Relaxed structures from a DFT study of randomly placed interstitial C atoms in Co (P63/mmc); 6.2 per 100 lattice sites, begun with parallel moments

They can include metastable forms, forms that only their symmetry keeps from distorting, and reference structures, such as a clean host or a free molecule. Many lattices were held, and may come from another functional. Learned potentials proposed many of the starting structures, and made any amorphous part.

A periodic cell (12 C and 192 Co atoms, net moment 277.5 μB), relaxed in PBEsol with the lattice free:
204
Lattice="11.1696 2.1533 4.02 4.9673 -0.0038 -12.0664 -2.4804 12.9001 0.0054" pbc="T T T"
Co 4.977 1.408 -11.059
Co 7.456 1.426 -11.056
Co 6.215 3.531 -11.051
Co 3.809 7.891 -11.106
Co 5.003 10.069 -11.073
Co 3.737 12.195 -11.059
Co 4.933 5.658 -11.049
Co 6.257 7.987 -11.031
C 2.511 8.65 -10.04
Co 3.738 0.698 -9.051
Co 6.211 0.703 -9.059
Co 5.001 2.819 -9.064
Co 7.455 2.845 -9.06
Co 9.871 2.889 -9.111
Co 12.471 2.894 -9.112
Co 3.816 4.957 -9.071
Co 11.173 5.016 -9.071
Co 9.915 7.143 -9.072
Co 5.082 7.191 -9.083
Co 8.66 9.309 -9.064
Co 11.12 9.291 -9.144
Co 7.436 11.468 -9.054
Co 9.836 11.502 -9.144
Co 6.191 13.597 -9.063
Co 8.674 13.553 -9.105
Co 6.264 4.977 -9.049
Co 8.711 5.003 -9.048
Co 2.404 7.148 -9.002
Co 7.477 7.176 -9.038
Co 6.222 9.345 -9.041
Co 3.804 9.403 -8.989
Co 2.492 11.497 -9.03
Co 4.974 11.48 -9.049
C 12.468 8.523 -8.089
C 11.115 10.836 -8.075
C 11.171 2.145 -8.047
C 3.784 6.497 -8.014
Co 7.443 1.392 -7.086
Co 6.217 3.552 -7.069
Co 8.68 3.568 -7.089
Co 13.685 3.56 -7.056
Co 7.469 5.726 -7.061
Co 9.949 5.729 -7.082
Co 12.418 5.68 -7.064
Co 14.915 5.687 -7.075
Co 11.104 7.816 -7.052
Co 8.683 7.898 -7.067
Co 13.696 12.286 -7.097
Co 4.98 1.408 -7.043
Co 9.868 1.389 -6.991
Co 3.812 3.503 -6.989
Co 11.17 3.645 -6.99
Co 5.084 5.705 -6.994
Co 13.734 7.778 -7.026
Co 6.225 7.92 -7.05
Co 3.735 7.976 -6.952
Co 7.438 10.033 -7.036
Co 9.841 10.026 -6.984
Co 12.376 10.018 -7.034
Co 2.484 10.075 -7.025
Co 4.989 10.066 -7.026
Co 1.248 12.191 -7.032
Co 3.727 12.179 -7.04
Co 6.203 12.18 -7.043
Co 8.656 12.17 -7.018
Co 11.145 12.284 -6.97
Co 9.99 14.316 -6.967
Co 12.431 14.336 -7.025
Co 2.436 5.734 -6.944
Co 6.202 0.718 -5.055
Co 7.473 2.785 -5.148
Co 13.673 4.915 -5.1
Co 8.741 4.97 -5.109
Co 7.385 7.23 -5.091
Co 9.976 7.204 -5.072
Co 12.339 7.159 -5.068
Co 1.173 9.363 -5.07
Co 2.467 11.498 -5.05
Co 3.751 0.703 -5.031
Co 4.971 2.835 -5.012
Co 9.955 2.842 -5.021
Co 2.558 2.883 -5.035
Co 12.427 2.858 -5.012
Co 1.211 5.031 -4.985
Co 3.732 5.007 -4.981
Co 6.127 5.011 -5.034
Co 11.174 4.988 -5.03
Co 2.465 7.088 -5.009
Co 4.995 7.168 -5.006
Co 6.205 9.333 -5.02
Co 8.665 9.346 -5.012
Co 11.121 9.307 -4.977
Co 3.796 9.405 -5.044
Co 0.001 11.476 -5.024
Co 4.982 11.483 -5.042
Co 7.455 11.459 -5.042
Co 9.916 11.487 -5.001
Co 6.216 13.609 -5.035
Co 8.693 13.596 -5.008
Co 11.182 13.643 -4.978
Co 12.358 11.521 -4.928
C 1.245 2.122 -4.004
C 7.428 4.201 -4.005
C 13.632 6.364 -4.013
C 8.68 6.492 -4.017
C 2.487 8.631 -4.017
Co 7.447 1.495 -3.077
Co 3.659 12.172 -3.077
Co 6.271 12.167 -3.073
Co 4.935 1.438 -3.018
Co 13.671 3.538 -3.022
Co 1.222 3.646 -2.971
Co 3.731 3.592 -2.983
Co 11.172 3.567 -3.021
Co 2.475 5.706 -2.994
Co 4.935 5.748 -2.99
Co 9.989 5.711 -2.972
Co 1.162 7.867 -2.994
Co 3.803 7.875 -2.979
Co 6.197 7.907 -2.996
Co 11.159 7.91 -2.985
Co 4.996 10.041 -3.012
Co 7.446 10.049 -3.014
Co -0.032 10.065 -3.013
Co 2.474 10.118 -2.951
Co 9.91 10.056 -3.005
Co 12.361 10.057 -2.982
Co 1.233 12.187 -3.012
Co 8.691 12.181 -3.02
Co 11.148 12.217 -3
Co 7.483 14.333 -3.021
Co 9.928 14.317 -3.02
Co 2.545 1.393 -2.939
Co 8.763 3.522 -2.942
Co 6.125 3.553 -2.914
Co 7.376 5.746 -2.926
Co 12.345 5.683 -2.937
Co 8.684 7.965 -2.948
C 4.962 12.913 -2.016
Co 12.414 2.794 -1.062
Co -0.047 7.204 -1.072
Co 1.251 0.706 -0.983
Co 3.729 0.704 -0.976
Co -0.008 2.844 -0.984
Co 9.926 2.843 -0.984
Co 2.486 2.858 -0.977
Co 4.929 2.854 -0.968
Co 7.441 2.885 -0.966
Co 1.247 4.935 -1.014
Co 3.744 5.002 -0.997
Co 6.167 5.014 -0.955
Co 8.675 5.015 -0.973
Co 11.07 5.034 -0.983
Co 2.566 7.199 -1.047
Co 4.982 7.168 -0.986
Co 7.438 7.177 -0.972
Co 9.921 7.179 -0.975
Co -1.223 9.347 -1.031
Co 3.737 9.328 -0.989
Co 6.2 9.313 -1.012
Co 8.673 9.342 -0.997
Co 11.122 9.312 -1.013
Co 1.242 9.365 -1.008
Co 4.966 11.408 -0.962
Co 0.001 11.483 -1.002
Co 2.452 11.479 -0.986
Co 7.463 11.457 -1.005
Co 9.92 11.488 -1.014
Co 8.694 13.616 -1.009
Co 3.664 13.667 -0.953
Co 6.27 13.657 -0.952
C 1.257 6.477 0.006
Co 4.939 1.434 1.006
Co 7.452 1.44 1.002
Co 3.713 3.587 0.996
Co 6.193 3.59 0.991
Co 8.695 3.577 0.996
Co 4.97 5.73 1.006
Co 7.444 5.706 0.982
Co 9.891 5.738 1.019
Co 3.763 7.906 1.008
Co 6.203 7.871 0.965
Co 8.693 7.884 0.975
Co 11.143 7.89 0.998
Co 4.946 10.027 0.974
Co 7.441 10.049 0.966
Co 2.492 10.066 1.007
Co 9.918 10.064 0.953
Co 1.237 12.186 1.017
Co 3.692 12.192 0.972
Co 6.207 12.196 0.99
Co 8.69 12.204 0.971
Co 7.446 14.329 1.022
Co 9.924 14.313 1.013
Co 11.108 3.538 1.081
Co 2.555 5.707 1.061
Co 7.451 7.061 2.92
Co 8.766 9.344 2.91
Co 7.505 11.544 2.927
Co 9.926 2.849 3.037
Co 8.695 4.987 3.007
Co 9.941 7.124 2.985
Co 6.233 13.64 3.006
Co 8.706 13.651 2.999

A periodic cell (12 C and 192 Co atoms, net moment 277.8 μB), relaxed in PBEsol with the lattice free:
204
Lattice="1.2439 -2.1557 12.0625 -11.166 -6.4498 0.0001 6.2069 -10.7558 -4.0156" pbc="T T T"
Co -4.884 -15.8 -2.951
Co -2.48 -15.77 -3.002
Co -3.69 -13.6 -3
Co -1.272 -13.608 -2.999
Co 1.224 -13.536 -2.962
Co -0.026 -11.469 -3.027
Co 2.475 -11.458 -3.014
Co 4.983 -11.492 -3.015
Co 3.661 -9.351 -2.962
Co 3.781 -12.149 -1.064
Co -2.5 -10.118 -1.063
Co -1.159 -7.871 -1.051
Co -3.698 -16.491 -0.981
Co -4.927 -14.337 -1.005
Co -2.483 -14.338 -0.989
Co -0.041 -14.35 -0.988
Co -6.187 -12.169 -1.009
Co -3.725 -12.199 -1.001
Co -1.262 -12.199 -0.995
Co 1.154 -12.131 -1.038
Co -5 -10.072 -1.014
Co -0.018 -10.061 -1.042
Co -7.457 -10.028 -1.02
Co 2.47 -10.026 -1.021
Co 4.992 -10.035 -1.032
Co -3.83 -7.953 -0.973
Co -6.264 -7.931 -0.953
Co 1.23 -7.882 -1.044
Co 3.734 -7.882 -1.023
Co -2.372 -5.695 -0.961
Co 0.025 -5.729 -1.011
Co 2.485 -5.723 -1.04
Co 1.252 -3.592 -1.007
C 2.46 -12.894 -0.009
C -2.46 -8.627 0.016
C -4.969 -4.288 0.019
Co -6.102 -13.631 0.948
Co -7.44 -11.381 0.927
Co 5.015 -11.388 0.944
Co 1.164 -9.359 0.924
Co 3.788 -9.369 0.936
Co 2.434 -7.148 0.926
Co -4.94 -15.758 1
Co -2.47 -15.756 1.007
Co -3.702 -13.62 1.005
Co -1.245 -13.627 1.006
Co -4.933 -11.463 1.001
Co -2.481 -11.508 1.02
Co -0.033 -11.48 1.028
Co -8.683 -9.316 1.009
Co -6.21 -9.327 1.014
Co -9.916 -7.163 1.022
Co -7.464 -7.173 1.025
Co -0.003 -7.139 1.005
Co -1.21 -5.006 1.024
Co 1.227 -5 0.985
Co -2.441 -2.858 1.005
Co 0.022 -2.858 0.995
Co 1.181 -13.672 1.072
Co 2.447 -11.415 1.062
Co -3.779 -9.374 1.085
Co -1.189 -9.375 1.08
Co -5.006 -7.195 1.059
Co -2.469 -7.119 1.085
Co -3.657 -5.068 1.055
Co -6.279 -5.045 1.084
C -7.401 -12.84 1.996
C 2.45 -8.678 2.008
Co -1.248 -16.477 3.005
Co -3.7 -16.437 3
Co -4.919 -14.335 3.028
Co -2.473 -14.321 3.017
Co -0.031 -14.333 3.037
Co -3.704 -12.186 3.017
Co -1.245 -12.192 3.024
Co 6.224 -12.074 3.029
Co -2.482 -10.058 3.034
Co -0.025 -10.079 3.044
Co -7.44 -10.006 3.027
Co -4.966 -10.043 3.032
Co 5.006 -10.01 3.026
Co -8.682 -7.893 3.006
Co -6.211 -7.897 3.017
Co -3.733 -7.885 3.028
Co -1.235 -7.888 3.036
Co -4.978 -5.758 3.034
Co -7.463 -5.744 3.03
Co -2.464 -5.736 3.042
Co 0.009 -5.738 3.006
Co 2.434 -5.654 3.044
Co -3.726 -3.668 2.968
Co -1.2 -3.602 2.981
Co 1.25 -3.586 2.987
Co 0.02 -1.418 2.988
Co 2.449 -14.332 3.056
Co 1.219 -12.198 3.052
Co 3.679 -12.172 3.109
Co -6.122 -12.141 3.079
Co 2.476 -10.12 3.116
Co 1.159 -7.875 3.056
Co 3.785 -7.909 3.068
Co 0.07 -2.894 4.944
Co -4.939 -15.748 5.021
Co -2.463 -15.746 5.012
Co -0.04 -15.744 5.028
Co -3.702 -13.621 5.024
Co -1.245 -13.614 5.026
Co 1.219 -13.623 5.047
Co -7.427 -11.45 5.042
Co -4.932 -11.488 5.025
Co -2.478 -11.479 5.019
Co -0.019 -11.486 5.031
Co 1.17 -9.363 5.012
Co 3.8 -9.367 5.004
Co -8.662 -9.331 5.004
Co -6.204 -9.329 5.001
Co -3.714 -9.341 4.981
Co -1.244 -9.333 5.017
Co -7.444 -7.159 4.973
Co -4.978 -7.174 4.982
Co -2.465 -7.183 4.985
Co -0.023 -7.156 5.029
Co -9.886 -7.136 4.989
Co 2.491 -7.087 5.009
Co -3.738 -5.055 5.01
Co -6.236 -5.017 5.006
Co -1.196 -5.045 4.985
Co 1.248 -5.024 5.026
Co -2.489 -2.993 5.017
Co -3.699 -17.835 5.085
Co -6.15 -13.6 5.053
Co 3.72 -13.632 5.069
Co 2.456 -11.529 5.083
Co 4.938 -11.458 5.058
C 2.493 -8.606 6.046
C -1.232 -2.149 6.022
Co -4.963 -10.131 6.941
Co -3.677 -7.918 6.941
Co -2.397 -5.694 6.936
Co -1.247 -16.486 7.047
Co -3.647 -16.419 7.009
Co -4.94 -14.302 7.029
Co -2.46 -14.335 7.035
Co -0.018 -14.34 7.039
Co 6.2 -12.26 7.018
Co -6.189 -12.191 7.046
Co -3.712 -12.208 7.032
Co -1.24 -12.203 7.027
Co -7.438 -10.066 7.02
Co -2.452 -10.074 6.987
Co -0.006 -10.075 7.013
Co 4.934 -10.009 7.01
Co -6.291 -7.861 6.952
Co -1.199 -7.899 6.993
Co -8.639 -7.839 6.962
Co -5.042 -5.663 6.963
Co 0.019 -5.739 7.042
Co 2.496 -5.718 7.049
Co 1.28 -3.668 7
Co 2.474 -14.286 7.058
Co 1.221 -12.203 7.052
Co 3.701 -12.21 7.052
Co 2.483 -10.117 7.101
Co 1.195 -7.85 7.095
Co 3.796 -7.855 7.102
Co -1.246 -3.654 7.096
C -5.025 -8.658 8.015
C -3.708 -6.377 8.007
C -4.934 -17.203 8.061
C -9.892 -8.612 8.064
Co -3.704 -13.63 9.047
Co -1.235 -13.644 9.032
Co -2.469 -11.53 9.004
Co 0.004 -11.482 9.027
Co -3.714 -9.464 9.007
Co -1.168 -9.36 8.954
Co 1.253 -9.327 9.042
Co -2.361 -7.098 9.023
Co -4.949 -15.696 9.11
Co -6.177 -13.617 9.065
Co -7.432 -11.481 9.055
Co -4.961 -11.525 9.05
Co 2.468 -11.5 9.063
Co -8.618 -9.366 9.13
Co -6.261 -9.38 9.137
Co 3.717 -9.32 9.074
Co 0.049 -7.153 9.057
Co 2.505 -7.162 9.066
Co -7.46 -7.135 9.066
Co -5.05 -7.122 9.071
Co -1.185 -5.003 9.075
Co 1.265 -5.048 9.069
Co -3.724 -4.927 9.111
Co -0.047 -2.914 9.109
C -2.449 -8.606 10.049
Co -5.043 -5.683 11.047
Co -7.466 -10.068 11.115
Co -3.832 -7.961 11.078
Co -8.666 -7.899 11.08
Co -6.27 -7.903 11.095
Co -2.414 -5.662 11.052
Co 0.033 -5.732 11.079
Co -1.234 -3.591 11.088
Co 1.247 -3.607 11.081

A periodic cell (12 C and 192 Co atoms, net moment 277.4 μB), relaxed in PBEsol with the lattice free:
204
Lattice="-4.9618 8.5992 8.0464 -4.9623 -8.5958 8.0424 9.9273 0.0022 8.0465" pbc="T T T"
Co 0.025 -1.423 3.005
Co -1.234 0.742 3.019
Co 1.232 0.725 3.032
Co -2.525 -2.877 5.011
Co 0.085 -2.887 4.958
Co 1.25 -0.689 4.965
Co 3.728 -0.706 4.982
Co -1.217 -0.606 4.996
Co -2.479 1.456 5.034
Co -0.018 1.471 5.011
Co 2.474 1.452 5.009
Co -1.245 3.582 5.047
C -1.224 -2.124 6.029
Co 2.429 -1.442 6.921
Co 5.035 -1.415 6.941
Co -2.457 -5.809 7.049
Co 1.264 -3.606 7.025
Co -3.708 0.73 7.019
Co 6.191 0.748 7.023
Co 1.163 0.776 6.959
Co 3.767 0.783 6.98
Co -2.476 2.866 7.036
Co -0.008 2.881 7.039
Co 2.473 2.894 7.034
Co -3.717 4.998 7.045
Co -1.245 5.005 7.046
Co -1.144 -3.634 7.064
Co -3.814 -3.535 7.063
Co 0.045 -1.398 7.111
Co -2.528 -1.348 7.085
Co -1.245 0.764 7.05
C 3.725 -2.203 8.001
C 2.428 0.06 8.035
C -2.498 -4.301 8.096
Co 1.209 -5.006 9.048
Co 5 -2.969 9.007
Co 6.241 -0.601 9
Co -4.87 1.408 8.976
Co -2.457 1.434 9.046
Co -0.012 1.466 9.05
Co -3.674 3.597 9.02
Co -1.23 3.585 9.033
Co 1.241 3.592 9.04
Co -2.469 5.73 9.043
Co -4.974 -7.152 9.094
Co -2.495 -7.183 9.122
Co 0.025 -2.856 9.107
Co 2.42 -2.912 9.099
Co -4.983 -2.85 9.092
Co -2.48 -2.788 9.145
Co -3.709 -0.701 9.065
Co -1.245 -0.69 9.075
Co 1.168 -0.709 9.149
Co 3.749 -0.683 9.1
Co 8.714 -0.699 9.067
Co 2.484 1.521 9.118
Co 4.975 1.463 9.07
Co 7.431 1.464 9.087
Co 3.709 3.591 9.051
Co -4.935 5.719 9.057
Co -0.006 5.712 9.053
Co -3.712 7.877 9.085
Co -1.186 -5.066 9.151
Co -3.793 -5.046 9.152
C -6.154 2.149 10.041
C 6.22 -2.101 10.05
Co -3.668 0.708 11.042
Co -1.224 0.724 11.037
Co -2.451 2.875 11.026
Co 0.015 2.872 11.029
Co -3.676 5.02 11.029
Co -1.229 5.017 11.026
Co 1.238 5.011 11.035
Co -2.472 7.175 11.034
Co -0.012 7.161 11.05
Co -1.25 -7.878 11.074
Co -4.979 -5.727 11.099
Co -2.496 -5.738 11.108
Co -0.01 -5.732 11.097
Co 2.377 -5.71 11.12
Co -6.176 -3.603 11.093
Co -3.727 -3.575 11.099
Co -1.246 -3.584 11.098
Co 1.208 -3.583 11.1
Co 6.308 -3.638 11.053
Co 3.619 -3.541 11.078
Co -4.936 -1.451 11.063
Co -2.457 -1.422 11.079
Co -0.016 -1.435 11.093
Co 2.468 -1.425 11.098
Co 4.923 -1.354 11.141
Co 7.519 -1.366 11.107
Co -6.173 0.641 11.095
Co 1.233 0.74 11.072
Co 3.725 0.74 11.091
Co 6.21 0.763 11.086
Co -4.862 2.929 11.079
Co 2.481 2.895 11.062
Co 4.958 2.864 11.067
Co 7.444 2.869 11.084
Co -6.144 5.035 11.057
Co 3.691 4.997 11.061
C 4.952 -4.268 12.118
Co -3.663 -0.755 13.023
Co -1.247 -0.723 13.045
Co 1.245 -0.72 13.047
Co 0.006 1.449 13.018
Co -4.93 1.503 13.032
Co -2.459 1.453 13.011
Co 2.492 1.451 13.032
Co -1.229 3.571 12.991
Co 1.245 3.582 13.033
Co 3.721 3.585 13.049
Co -2.468 5.728 12.996
Co 0.027 5.725 13.01
Co 2.478 5.721 13.044
Co 1.23 7.887 13.041
Co -0.006 -7.154 13.064
Co 2.427 -7.151 13.094
Co -3.725 -5.007 13.09
Co -1.251 -5.025 13.092
Co 1.208 -5.01 13.116
Co -7.443 -2.897 13.1
Co -4.962 -2.903 13.079
Co -2.482 -2.872 13.083
Co -0.021 -2.89 13.055
Co 2.43 -2.846 13.098
Co -6.267 -0.799 13.076
Co 3.705 -0.68 13.105
Co 6.178 -0.664 13.094
Co -7.436 1.435 13.086
Co 4.962 1.451 13.067
Co -6.174 3.563 13.076
Co -3.684 3.599 13.062
Co 6.202 3.561 13.1
Co 4.956 5.688 13.08
Co 6.257 -5.05 13.189
Co 3.644 -5.039 13.174
Co 4.926 -2.761 13.155
C -4.967 -0.002 14.082
Co -1.236 4.953 14.924
Co -0.003 -1.525 14.99
Co 1.304 0.748 14.959
Co -1.29 0.763 14.97
Co -2.483 2.865 15.04
Co 0.009 2.895 14.999
Co 2.495 2.869 15.017
Co 1.292 4.997 15.011
Co 3.74 5.013 15.033
Co -0.007 -5.725 15.096
Co 2.453 -5.728 15.131
Co 4.924 -5.722 15.145
Co -3.73 -3.59 15.084
Co -1.265 -3.606 15.071
Co 1.223 -3.601 15.086
Co 3.704 -3.574 15.112
Co -7.447 -1.472 15.122
Co -4.962 -1.511 15.146
Co -2.483 -1.475 15.073
Co 2.52 -1.445 15.057
Co 4.961 -1.396 15.119
Co -3.652 0.746 15.103
Co 3.738 0.726 15.055
Co -4.917 2.865 15.093
Co 4.976 2.88 15.056
Co 2.464 7.167 15.065
Co 3.649 -7.84 15.165
Co -8.64 0.746 15.176
Co -6.249 0.731 15.173
Co 4.968 7.075 15.155
C -0.025 -0.028 16.031
Co -0.072 -2.935 17.048
Co 2.482 1.419 17.019
Co 0.079 1.484 17.043
Co -1.252 3.614 16.994
Co 1.283 3.577 16.993
Co 3.751 3.656 17.02
Co 2.567 5.733 17.01
Co 1.232 -5.038 17.106
Co 3.714 -5.011 17.133
Co -2.501 -2.875 17.083
Co 2.537 -2.906 17.055
Co -1.336 -0.764 17.104
Co -6.213 -0.725 17.121
Co -3.736 -0.734 17.103
Co 1.33 -0.677 17.082
Co 3.771 -0.729 17.08
Co -4.977 1.429 17.131
Co -2.595 1.408 17.08
C 1.217 -2.183 18.117
C -1.275 2.16 18.102
Co -2.52 -1.453 19.097
Co 2.575 -1.436 19.135
Co -3.765 0.698 19.122
Co 1.268 0.713 19.15
Co 0.09 2.839 19.112
Co 1.243 -3.668 19.178
Co -0.082 -1.422 19.161
Co -1.273 0.654 19.162
Co 2.49 2.872 19.162
Co -1.332 -0.764 21.114
Co 1.288 -0.769 21.102
Co -0.011 1.478 21.121
C -0.013 -0.013 22.163
